Relaxed structures from a DFT study of these cases:
- an O vacancy with added N near the interface of amorphous HfO2 on amorphous In3GaZn2O8
- an O vacancy near the interface of amorphous HfO2 on amorphous In3GaZn2O8

They can include metastable forms and reference structures, such as a clean host or a free molecule. Learned potentials proposed many of the starting structures, and made any amorphous part.

A periodic cell (Ga10Hf40In30NO159Zn20, charge +1), relaxed in r2SCAN:
260
Lattice="11 0 0 0 11 0 0 0 26.6804" pbc="T T T"
O 4.364 5.726 0.326
In 1.735 9.25 0.287
O 5.07 0.006 0.531
O 3.489 8.252 0.725
Ga 0.851 4.077 0.753
O 10.519 5.386 0.916
In 9.637 1.83 0.957
Zn 5.043 1.882 1.071
O 0.422 7.773 1.139
O 6.993 5.302 1.427
Zn 6.916 7.396 1.431
O 7.431 9.634 1.475
O 8.867 7.337 1.598
In 9.626 9.387 1.803
O 0.575 2.616 1.925
O 0.71 10.196 1.93
In 1.858 0.948 2.035
O 1.945 5.039 2.003
In 4.851 9.502 1.97
In 3.657 6.492 2.099
Zn 7.217 0.415 2.225
In 8.877 5.261 2.319
O 3.55 2.165 2.4
Ga 0.736 6.445 2.421
O 9.234 0.402 2.483
O 6.396 2.265 2.498
Zn 5.917 4.119 2.459
O 9.121 3.196 2.745
O 5.381 7.603 2.761
O 3.127 10.402 2.965
Zn 3.009 3.784 3.319
O 2.127 7.32 3.311
O 4.579 5.012 3.471
O 5.797 10.705 3.527
O 10.511 5.883 3.675
In 1.552 9.226 3.749
Zn 4.28 0.883 3.788
Zn 7.738 2.4 3.931
O 10.271 9.077 3.9
In 10.948 3.415 3.972
O 0.668 1.291 4.244
O 7.879 5.635 4.209
In 9.947 0.118 4.525
In 5.74 6.582 4.651
In 9.227 7.367 4.66
O 1.824 3.872 4.829
O 8.006 0.681 4.934
O 7.262 8.079 4.918
In 6.635 9.944 5.314
O 3.486 1.408 5.411
O 7.004 3.081 5.617
O 9.735 3.64 5.641
O 3.833 6.891 5.745
Ga 8.036 4.64 5.805
O 1.836 9.184 5.814
In 1.514 1.365 6.196
In 2.562 5.256 6.21
O 6.259 5.452 6.308
O 4.721 9.722 6.321
O 10.674 0.104 6.534
O 9.861 7.999 6.533
Ga 3.371 8.452 6.579
Ga 4.214 0.445 6.804
Zn 5.43 3.565 6.795
In 7.603 1.462 6.918
Zn 0.279 9.233 6.97
O 7.453 10.389 7.193
O 5.536 1.562 7.377
O 8.735 5.374 7.394
O 0.913 5.563 7.392
O 3.751 4.161 7.458
In 10.46 4.016 7.677
O 2.672 0.391 7.778
O 0.774 2.337 7.927
Ga 9.061 7.122 7.889
O 9.001 2.341 8.112
Zn 6.411 6.011 8.099
O 2.921 8.137 8.393
In 10.26 0.604 8.583
O 7.465 7.614 8.705
O 6.303 4.029 8.758
Zn 1.282 6.677 8.925
O 0.489 9.767 8.885
In 6.991 9.757 9.072
O 10.292 7.037 9.254
Zn 5.338 1.31 9.367
Zn 1.99 2.11 9.398
In 2.602 10.029 9.401
In 4.297 4.421 9.502
O 4.843 10.392 9.576
O 7.196 1.176 9.737
O 5.278 6.385 9.661
O 9.036 10.051 9.728
O 3.901 2.417 9.847
In 7.935 3.344 9.809
O 9.938 4.264 9.815
O 2.61 5.643 10.052
Ga 10.465 8.792 10.256
In 3.676 7.416 10.429
O 10.292 1.265 10.548
O 2.201 0.549 10.724
O 1.217 7.795 10.695
Ga 9.701 5.931 10.777
In 6.951 7.144 10.922
O 6.59 9.189 11.095
O 1.499 3.007 11.159
O 7.903 5.315 11.174
In 8.427 0.571 11.287
O 9.109 7.693 11.335
O 3.388 9.151 11.507
Ga 5.043 10.116 11.569
In 10.462 3.069 11.693
Zn 0.661 0.412 11.829
In 3.503 1.953 11.908
O 8.33 2.766 11.884
O 3.925 4.113 11.877
In 1.914 4.88 11.919
O 10.858 9.654 12.049
O 10.803 5.269 12.164
O 5.354 0.871 12.257
O 5.288 6.985 12.289
In 1.473 8.313 12.671
Ga 4.626 5.407 12.933
Zn 7.804 4.402 12.98
In 9.21 8.771 13.13
O 8.068 10.659 13.073
O 10.747 1.498 13.172
O 2.772 6.394 13.307
O 2.576 1.033 13.555
O 5.133 9.79 13.627
N 5.982 4.354 13.794
O 10.844 7.481 13.834
O 1.202 3.917 13.88
Zn 5.84 7.966 13.925
O 7.726 7.748 14.085
Hf 6.347 0.312 14.224
Zn 3.353 10.436 14.332
O 9.158 4.664 14.382
Hf 0.003 5.561 14.366
O 2.234 8.806 14.591
Zn 9.727 0.74 14.712
Hf 1.143 2.051 14.683
O 5.195 5.489 14.77
O 5.277 1.873 15.116
Hf 3.057 7.173 15.365
O 0.45 10.978 15.397
O 8.056 0.336 15.457
Zn 8.3 6.693 15.526
O 10.393 2.479 15.645
O 4.897 7.904 15.674
Hf 5.914 3.777 15.813
O 1.584 5.846 15.833
O 5.76 10.653 16.122
O 2.453 2.364 16.206
O 10.067 5.97 16.242
O 3.062 10.705 16.288
O 7.561 2.734 16.367
O 7.199 5.295 16.411
Hf 9.246 3.931 16.45
Hf 1.282 9.788 16.732
Hf 4.33 1.149 16.842
O 7.666 7.885 17.07
O 2.425 7.896 17.211
Hf 5.846 8.891 17.199
O 4.616 3.434 17.294
Hf 7.858 0.9 17.364
O 10.797 8.276 17.397
O 0.175 4.112 17.588
Hf 0.678 6.398 17.642
O 9.552 10.667 17.692
Hf 2.062 3.322 17.898
O 5.968 1.268 18.273
O 9.273 2.057 18.302
O 8.708 4.64 18.28
Hf 7.153 5.998 18.344
O 5.321 7.363 18.427
Hf 9.064 8.794 18.368
O 4.533 9.897 18.513
O 7.255 10.02 18.496
O 1.304 10.686 18.516
O 3.394 1.864 18.66
O 2.229 5.192 18.706
O 0.93 2.149 19.138
Hf 10.507 0.567 19.286
O 6.023 4.776 19.285
Hf 5.262 2.983 19.44
Hf 3.685 8.167 19.448
Hf 10.127 3.673 19.459
O 10.741 5.886 19.51
O 8.381 7.17 19.512
O 1.575 7.742 19.764
O 10.041 9.474 20.028
Hf 5.931 10.707 20.027
Hf 2.529 0.69 20.114
O 6.856 2.407 20.486
Hf 1.585 5.788 20.642
O 4.55 1.035 20.722
O 3.692 6.556 20.666
O 9.864 1.955 20.752
O 8.778 4.489 20.762
O 2.761 9.737 20.769
O 5.109 9.031 20.906
O 0.669 0.189 21.039
O 4.341 3.685 21.139
O 0.544 4.004 21.056
Hf 9.346 6.34 21.166
Hf 0.748 9.078 21.215
O 7.368 10.635 21.364
O 2.338 1.936 21.731
O 0.153 6.987 21.888
Hf 7.529 3.455 21.981
Hf 0.358 2.156 22.12
O 8.073 7.611 22.097
Hf 4.446 5.489 22.242
O 6.462 5.185 22.379
O 2.304 5.645 22.541
Hf 3.938 9.142 22.625
Hf 4.188 2.147 22.667
Hf 8.249 9.524 22.667
O 2.003 8.566 22.843
O 10.262 9.397 22.814
O 4.229 0.04 23.126
O 8.91 5.384 23.102
O 6.225 2.345 23.25
O 8.924 2.616 23.295
O 4.846 7.369 23.276
O 4.064 4.04 23.626
O 0.634 0.675 23.748
O 0.472 3.257 23.839
Hf 7.3 6.582 23.809
Hf 1.378 6.86 23.835
O 7.313 8.645 24.265
O 8.642 10.921 24.259
O 3.244 1.838 24.576
Hf 9.751 4.202 24.561
Hf 7.546 1.702 24.696
Hf 10.535 10.245 24.709
O 6.156 0.183 24.938
O 10.964 5.905 24.922
O 3.784 9.195 24.859
O 5.782 5.78 24.989
O 2.834 6.291 25.051
Hf 4.148 0.118 25.281
Hf 1.203 1.883 25.3
O 0.613 8.498 25.254
O 8.076 3.499 25.518
O 8.428 6.257 25.508
Hf 3.88 4.298 25.598
Hf 4.515 7.368 25.592
Hf 7.308 9.875 26.076
O 10.862 0.558 26.224
O 10.625 3.114 26.208
O 9.314 9.143 26.226
O 5.323 3.13 26.333
O 2.194 3.504 26.303
Zn 6.779 4.68 26.305
Hf 10.057 7.109 26.362
O 2.399 0.302 26.52
O 6.066 8.277 26.55
O 7.943 0.948 26.659

A periodic cell (Ga10Hf40In30NO159Zn20, charge +1), relaxed in r2SCAN:
260
Lattice="11 0 0 0 11 0 0 0 26.6804" pbc="T T T"
O 4.311 5.722 0.335
In 1.713 9.245 0.272
O 5.047 10.997 0.527
Ga 0.829 4.072 0.747
O 3.457 8.244 0.74
O 10.503 5.384 0.912
In 9.617 1.821 0.955
Zn 5.043 1.87 1.07
O 0.39 7.776 1.134
O 6.972 5.288 1.435
Zn 6.894 7.387 1.429
O 7.422 9.627 1.474
O 8.844 7.323 1.585
In 9.615 9.373 1.807
O 0.551 2.607 1.906
O 0.704 10.194 1.927
In 1.855 0.947 2.021
O 1.917 5.015 2.029
In 4.845 9.49 1.968
In 3.645 6.479 2.122
Zn 7.215 0.409 2.233
In 8.86 5.256 2.328
O 3.541 2.167 2.392
Ga 0.72 6.445 2.408
O 9.228 0.392 2.487
O 6.376 2.251 2.535
Zn 5.904 4.103 2.474
O 9.107 3.191 2.754
O 5.373 7.591 2.768
O 3.132 10.409 2.964
Zn 3.008 3.77 3.342
O 2.107 7.313 3.311
O 4.574 5.002 3.495
O 5.811 10.689 3.526
O 10.504 5.883 3.672
In 1.558 9.229 3.737
Zn 4.304 0.885 3.768
O 10.278 9.079 3.907
Zn 7.733 2.4 3.967
In 10.961 3.427 3.951
O 0.697 1.304 4.216
O 7.88 5.625 4.227
In 9.973 0.132 4.52
In 5.779 6.573 4.658
In 9.249 7.364 4.689
O 1.841 3.839 4.881
O 7.29 8.085 4.896
O 8.034 0.687 4.968
In 6.669 9.948 5.315
O 3.557 1.453 5.402
O 9.779 3.664 5.632
O 7.05 3.083 5.676
O 3.871 6.899 5.726
Ga 8.07 4.648 5.836
O 1.88 9.19 5.796
In 1.576 1.446 6.152
In 2.628 5.256 6.228
O 4.747 9.763 6.3
O 6.302 5.491 6.357
O 10.755 0.122 6.506
Ga 3.422 8.472 6.543
O 9.895 8.004 6.557
Ga 4.274 0.489 6.801
Zn 5.488 3.589 6.842
In 7.636 1.429 6.987
Zn 0.33 9.23 6.952
O 7.466 10.352 7.209
O 5.573 1.592 7.433
O 8.807 5.387 7.402
O 0.982 5.593 7.403
O 3.817 4.208 7.519
In 10.534 4.036 7.645
O 2.735 0.475 7.785
O 0.871 2.384 7.915
Ga 9.119 7.129 7.933
O 9.089 2.353 8.096
Zn 6.452 6.07 8.155
O 3.025 8.174 8.365
In 10.377 0.612 8.537
O 6.382 4.094 8.776
O 7.529 7.599 8.768
O 0.581 9.768 8.851
Zn 1.3 6.614 8.99
In 7.054 9.73 9.121
Zn 2.158 2.11 9.349
O 10.347 7.048 9.304
Zn 5.422 1.3 9.446
In 2.681 10.066 9.364
O 7.301 1.102 9.649
In 4.405 4.47 9.564
O 4.907 10.383 9.624
O 9.133 10.019 9.704
In 8.027 3.377 9.752
O 10.026 4.314 9.787
O 5.351 6.427 9.817
O 4.04 2.487 9.924
O 2.698 5.627 10.111
Ga 10.569 8.804 10.252
In 3.669 7.487 10.354
O 10.49 1.213 10.488
O 2.352 0.561 10.717
O 1.353 7.845 10.663
Ga 9.736 5.933 10.849
O 1.683 3.032 11.141
In 7.023 7.108 11.093
In 8.574 0.546 11.215
O 6.652 9.175 11.168
O 7.974 5.246 11.304
O 9.17 7.694 11.391
In 10.625 3.058 11.532
O 3.524 9.113 11.615
Ga 5.133 10.166 11.643
O 8.518 2.676 11.682
Zn 0.826 0.423 11.857
In 3.598 1.992 11.964
In 2.015 4.875 11.983
O 10.977 9.673 12.026
O 5.477 0.989 12.188
O 4.127 4.162 12.164
O 10.895 5.254 12.166
O 5.59 6.904 12.651
In 1.595 8.368 12.695
Zn 8.029 3.995 13.032
O 10.849 1.583 13.107
In 9.312 8.853 13.149
O 8.261 10.785 13.075
Ga 4.464 5.629 13.179
O 2.727 6.531 13.249
O 2.561 1.019 13.528
O 5.227 10.027 13.667
O 10.922 7.532 13.817
O 1.29 3.988 13.918
Zn 5.993 8.27 13.993
O 7.845 7.933 14.188
Hf 6.434 0.677 14.27
N 7.07 2.833 14.342
O 9.162 4.828 14.378
Hf 0.043 5.639 14.365
Zn 3.427 10.475 14.382
Zn 9.726 0.785 14.544
Hf 1.185 2.102 14.673
O 2.291 8.805 14.688
O 4.351 5.346 14.996
O 4.879 1.869 15.133
O 0.443 0.027 15.38
O 8.129 0.365 15.448
O 10.392 2.546 15.547
Zn 8.23 6.663 15.502
Hf 3.135 7.125 15.482
Hf 5.613 3.872 15.639
O 4.936 8.044 15.645
O 7.484 2.831 15.85
O 1.518 5.937 15.871
O 5.905 10.845 16.24
O 2.398 2.446 16.272
O 6.865 5.387 16.285
O 10.021 5.982 16.271
O 3.071 10.737 16.323
Hf 9.255 3.963 16.351
Hf 1.292 9.811 16.659
Hf 4.328 1.172 16.945
O 7.605 7.888 17.06
Hf 5.812 8.952 17.21
Hf 7.784 0.746 17.349
O 2.52 7.883 17.328
O 4.834 3.341 17.35
O 10.804 8.293 17.372
O 0.052 4.099 17.602
Hf 0.63 6.424 17.677
O 9.483 10.608 17.687
Hf 1.908 3.305 17.96
O 8.497 4.558 18.143
O 9.131 2.036 18.198
Hf 6.991 5.993 18.281
Hf 9.032 8.719 18.341
O 5.983 1.267 18.387
O 5.252 7.4 18.395
O 4.489 9.945 18.522
O 7.234 9.988 18.539
O 1.25 10.684 18.484
O 3.333 1.949 18.722
O 2.142 5.176 18.718
O 0.806 2.106 19.134
Hf 10.431 0.522 19.263
Hf 9.943 3.639 19.411
O 5.905 4.862 19.376
Hf 3.568 8.168 19.377
Hf 5.242 3.014 19.476
O 10.613 5.868 19.479
O 8.27 7.121 19.468
O 1.446 7.705 19.732
O 9.97 9.426 20.017
Hf 2.463 0.679 20.11
Hf 5.883 10.715 20.065
O 6.797 2.464 20.563
Hf 1.474 5.768 20.646
O 3.58 6.59 20.649
O 4.483 1.027 20.748
O 9.758 1.922 20.694
O 8.646 4.491 20.701
O 2.681 9.708 20.731
O 5.053 9.044 20.911
O 0.588 0.166 21.016
O 0.416 3.98 21.01
O 4.237 3.683 21.147
Hf 9.247 6.327 21.126
Hf 0.67 9.05 21.204
O 7.329 10.658 21.395
O 2.249 1.919 21.728
O 0.063 6.962 21.873
Hf 0.257 2.14 22.088
Hf 7.475 3.498 22.05
O 8.01 7.601 22.094
Hf 4.363 5.49 22.198
O 6.373 5.202 22.401
O 2.223 5.618 22.528
Hf 3.881 9.124 22.602
Hf 4.122 2.149 22.661
Hf 8.192 9.513 22.675
O 1.94 8.544 22.821
O 10.205 9.383 22.811
O 4.167 0.024 23.126
O 8.816 5.322 23.068
O 6.165 2.355 23.28
O 8.897 2.585 23.29
O 4.771 7.358 23.277
O 4.011 4.057 23.621
O 0.572 0.669 23.73
O 0.423 3.248 23.809
Hf 7.234 6.576 23.811
Hf 1.334 6.85 23.832
O 7.251 8.633 24.27
O 8.595 10.901 24.272
O 3.197 1.835 24.567
Hf 9.712 4.193 24.552
Hf 7.503 1.688 24.697
Hf 10.493 10.234 24.704
O 6.115 0.172 24.935
O 10.911 5.896 24.901
O 3.721 9.188 24.869
O 5.74 5.788 25.016
O 2.783 6.288 25.052
O 0.573 8.487 25.249
Hf 4.106 0.11 25.27
Hf 1.157 1.883 25.272
O 8.027 3.499 25.493
O 8.396 6.252 25.488
Hf 3.847 4.297 25.593
Hf 4.463 7.368 25.603
Hf 7.269 9.869 26.081
O 10.828 0.552 26.214
O 10.585 3.111 26.195
O 9.278 9.132 26.221
O 5.288 3.128 26.338
O 2.152 3.505 26.282
Zn 6.743 4.671 26.312
Hf 10.02 7.104 26.355
O 2.367 0.303 26.513
O 6.021 8.279 26.567
O 7.904 0.952 26.667

A periodic cell (Ga10Hf40In30NO159Zn20, charge +2, net moment 1 μB), relaxed in r2SCAN:
260
Lattice="11 0 0 0 11 0 0 0 26.6804" pbc="T T T"
O 4.355 5.729 0.324
In 1.735 9.264 0.29
O 5.074 0.017 0.535
O 3.485 8.257 0.727
Ga 0.841 4.095 0.765
O 10.511 5.401 0.908
In 9.624 1.845 0.964
Zn 5.035 1.898 1.073
O 0.418 7.785 1.143
O 6.981 5.317 1.422
Zn 6.909 7.413 1.434
O 7.422 9.637 1.468
O 8.862 7.344 1.585
In 9.613 9.399 1.8
O 0.563 2.636 1.931
O 0.7 10.212 1.925
In 1.846 0.968 2.045
O 1.936 5.048 2.022
In 4.846 9.509 1.974
In 3.653 6.495 2.105
Zn 7.209 0.429 2.202
In 8.867 5.269 2.309
O 3.541 2.183 2.39
Ga 0.732 6.46 2.425
O 9.224 0.411 2.482
O 6.383 2.275 2.504
Zn 5.914 4.13 2.461
O 9.108 3.207 2.738
O 5.377 7.61 2.76
O 3.127 10.421 2.955
Zn 3.006 3.789 3.335
O 2.123 7.335 3.312
O 4.576 5.016 3.477
O 5.805 10.716 3.514
O 10.504 5.883 3.671
In 1.542 9.245 3.72
Zn 4.296 0.903 3.764
Zn 7.733 2.41 3.93
O 10.263 9.085 3.894
In 10.945 3.437 3.958
O 0.677 1.301 4.22
O 7.87 5.636 4.206
In 9.953 0.133 4.512
In 5.755 6.582 4.645
In 9.23 7.371 4.655
O 8.011 0.693 4.931
O 1.823 3.858 4.856
O 7.27 8.082 4.911
In 6.655 9.953 5.292
O 3.512 1.463 5.384
O 6.994 3.091 5.619
O 9.723 3.63 5.621
O 3.84 6.895 5.71
Ga 8.027 4.647 5.806
O 1.843 9.225 5.777
In 1.532 1.413 6.16
In 2.591 5.258 6.215
O 6.262 5.477 6.33
O 4.728 9.764 6.265
O 10.697 0.116 6.509
O 9.861 7.999 6.533
Ga 3.39 8.484 6.484
Ga 4.237 0.486 6.761
Zn 5.436 3.583 6.801
In 7.603 1.461 6.907
Zn 0.289 9.232 6.937
O 7.452 10.388 7.188
O 5.546 1.579 7.393
O 8.746 5.368 7.39
O 0.905 5.552 7.351
O 3.775 4.196 7.499
In 10.465 3.996 7.636
O 2.705 0.458 7.756
O 0.797 2.343 7.919
Ga 9.038 7.122 7.873
O 9.013 2.336 8.092
Zn 6.396 6.019 8.134
O 2.965 8.198 8.292
In 10.279 0.598 8.545
O 7.451 7.614 8.712
O 6.33 4.048 8.764
O 0.514 9.768 8.848
Zn 1.179 6.516 8.957
In 7.006 9.768 9.08
O 10.254 7.038 9.256
In 2.63 10.062 9.322
Zn 5.364 1.279 9.374
Zn 2.052 2.093 9.363
In 4.356 4.396 9.554
O 4.857 10.366 9.603
O 7.223 1.141 9.725
O 9.061 10.033 9.713
In 7.976 3.336 9.769
O 9.996 4.261 9.785
O 5.291 6.389 9.778
O 3.945 2.399 9.876
O 2.608 5.561 10.034
In 3.577 7.43 10.186
Ga 10.482 8.791 10.208
O 10.34 1.242 10.501
O 1.275 7.762 10.59
O 2.267 0.502 10.725
Ga 9.719 5.913 10.78
In 7.003 7.163 10.946
O 7.936 5.289 11.136
O 6.653 9.218 11.133
O 1.59 2.957 11.17
In 8.461 0.558 11.284
O 9.134 7.672 11.375
O 3.468 9.016 11.508
In 10.521 3.048 11.624
Ga 5.065 10.077 11.602
Zn 0.697 0.398 11.784
O 8.395 2.736 11.807
In 3.539 1.926 11.922
O 4.1 4.141 11.906
In 1.993 4.816 11.937
O 10.925 9.624 11.972
O 10.88 5.241 12.116
O 5.374 0.865 12.295
O 5.721 6.855 12.592
In 1.56 8.304 12.566
Zn 7.824 4.312 12.883
Ga 4.562 5.56 12.933
O 10.749 1.469 13.108
In 9.316 8.81 13.131
O 8.188 10.762 13.149
O 2.875 6.376 13.298
O 2.587 1.035 13.57
O 5.131 9.794 13.624
O 10.945 7.457 13.747
O 1.227 3.885 13.881
Zn 5.974 8.083 14.045
N 6.358 4.081 14.168
Hf 6.295 0.364 14.3
O 9.178 4.674 14.305
Hf 0.036 5.551 14.302
O 7.862 8.054 14.307
Zn 3.338 10.435 14.344
O 5.153 4.709 14.482
O 2.246 8.826 14.472
Zn 9.609 0.677 14.604
Hf 1.069 1.991 14.654
O 5.268 1.877 15.295
Hf 2.982 7.283 15.417
O 0.327 10.916 15.353
O 7.958 0.395 15.539
Zn 8.386 6.765 15.535
O 10.292 2.427 15.574
O 4.922 7.694 15.693
O 1.605 5.854 15.786
O 5.609 10.532 16.074
O 10.098 5.982 16.159
O 2.246 2.117 16.276
Hf 5.897 3.794 16.268
O 7.136 5.443 16.311
O 2.957 10.583 16.304
Hf 9.269 3.942 16.351
O 7.585 2.778 16.535
Hf 1.124 9.835 16.805
Hf 4.197 1.048 16.87
O 7.659 7.862 17.145
O 2.312 7.941 17.205
Hf 5.829 8.845 17.211
O 4.191 3.359 17.284
Hf 7.867 0.934 17.439
O 10.729 8.253 17.437
O 0.171 4.098 17.517
Hf 0.648 6.361 17.606
O 9.568 10.681 17.745
Hf 2.077 3.277 17.882
O 8.771 4.736 18.168
O 5.914 1.267 18.251
Hf 7.201 6.016 18.287
O 9.278 2.069 18.375
Hf 9.039 8.815 18.436
O 6.032 4.448 18.5
O 5.324 7.338 18.481
O 4.522 9.869 18.513
O 7.222 10.03 18.491
O 1.247 10.717 18.587
O 3.346 1.752 18.711
O 2.171 5.195 18.695
O 0.908 2.197 19.212
Hf 10.477 0.606 19.367
Hf 5.17 2.913 19.449
Hf 10.123 3.715 19.433
O 10.735 5.915 19.491
Hf 3.687 8.179 19.511
O 8.358 7.186 19.554
O 1.597 7.774 19.823
Hf 5.894 10.682 20.038
O 10.008 9.495 20.094
Hf 2.481 0.707 20.207
O 6.809 2.518 20.476
O 8.673 4.544 20.639
Hf 1.577 5.805 20.63
O 3.709 6.528 20.656
O 4.554 1.047 20.758
O 9.815 2.022 20.806
O 2.749 9.767 20.821
O 5.084 9.029 20.936
O 0.628 0.223 21.113
O 4.344 3.756 21.094
O 0.456 4.073 21.092
Hf 9.345 6.337 21.167
Hf 0.727 9.09 21.258
O 7.355 10.637 21.345
O 2.324 2.003 21.775
O 0.145 7.01 21.894
Hf 7.573 3.484 21.993
O 8.1 7.614 22.121
Hf 0.323 2.214 22.161
O 6.449 5.209 22.332
Hf 4.426 5.527 22.282
O 2.291 5.663 22.534
Hf 4.193 2.176 22.686
Hf 3.913 9.174 22.676
Hf 8.249 9.538 22.669
O 10.256 9.403 22.847
O 1.989 8.588 22.881
O 4.204 0.078 23.147
O 8.877 5.319 23.055
O 6.239 2.38 23.24
O 8.95 2.615 23.328
O 4.828 7.395 23.284
O 4.056 4.05 23.622
O 0.617 0.708 23.772
Hf 7.294 6.588 23.801
Hf 1.365 6.866 23.838
O 0.478 3.301 23.872
O 7.297 8.654 24.254
O 8.629 10.928 24.264
O 3.252 1.879 24.602
Hf 9.737 4.225 24.593
Hf 7.542 1.717 24.704
Hf 10.524 10.265 24.73
O 6.146 0.202 24.933
O 10.952 5.923 24.919
O 3.782 9.218 24.876
O 5.771 5.787 24.971
O 2.831 6.292 25.041
Hf 4.142 0.148 25.302
Hf 1.193 1.901 25.32
O 0.603 8.511 25.269
O 8.059 3.512 25.532
O 8.443 6.248 25.468
Hf 3.862 4.296 25.6
Hf 4.505 7.375 25.603
Hf 7.294 9.885 26.07
O 10.853 0.572 26.247
O 10.61 3.123 26.219
O 9.299 9.153 26.223
O 5.314 3.137 26.329
O 2.182 3.521 26.322
Zn 6.75 4.687 26.306
Hf 10.054 7.13 26.364
O 2.392 0.321 26.527
O 6.066 8.276 26.539
O 7.93 0.956 26.665
